Relaxed crystal structures

Ba5Ir6O18 (Im-3), relaxed in r2SCAN:
{"group": "Im-3", "cell": {"a": 9.449}, "sites": [["Ba", "2a", 0, 0, 0], ["Ba", "8c", 0.25, 0.25, 0.25], ["Ir", "12e", 0.1432, 0, 0.5], ["O", "12d", 0.3368, 0, 0], ["O", "24g", 0, 0.349, 0.2889]]}

Ba5Rh6O18 (Im-3), relaxed in r2SCAN:
{"group": "Im-3", "cell": {"a": 9.399}, "sites": [["Ba", "2a", 0, 0, 0], ["Ba", "8c", 0.25, 0.25, 0.25], ["Rh", "12e", 0.1434, 0, 0.5], ["O", "12d", 0.3383, 0, 0], ["O", "24g", 0, 0.349, 0.2893]]}

Sr5Rh6O18 (Im-3), relaxed in r2SCAN:
{"group": "Im-3", "cell": {"a": 9.25}, "sites": [["Sr", "2a", 0, 0, 0], ["Sr", "8c", 0.25, 0.25, 0.25], ["Rh", "12e", 0.1554, 0, 0.5], ["O", "12d", 0.3503, 0, 0], ["O", "24g", 0, 0.3322, 0.288]]}

Ca5Ir6O18 (Im-3), relaxed in r2SCAN:
{"group": "Im-3", "cell": {"a": 9.107}, "sites": [["Ca", "2a", 0, 0, 0], ["Ca", "8c", 0.25, 0.25, 0.25], ["Ir", "12e", 0.1585, 0, 0.5], ["O", "12d", 0.3473, 0, 0], ["O", "24g", 0, 0.3227, 0.285]]}
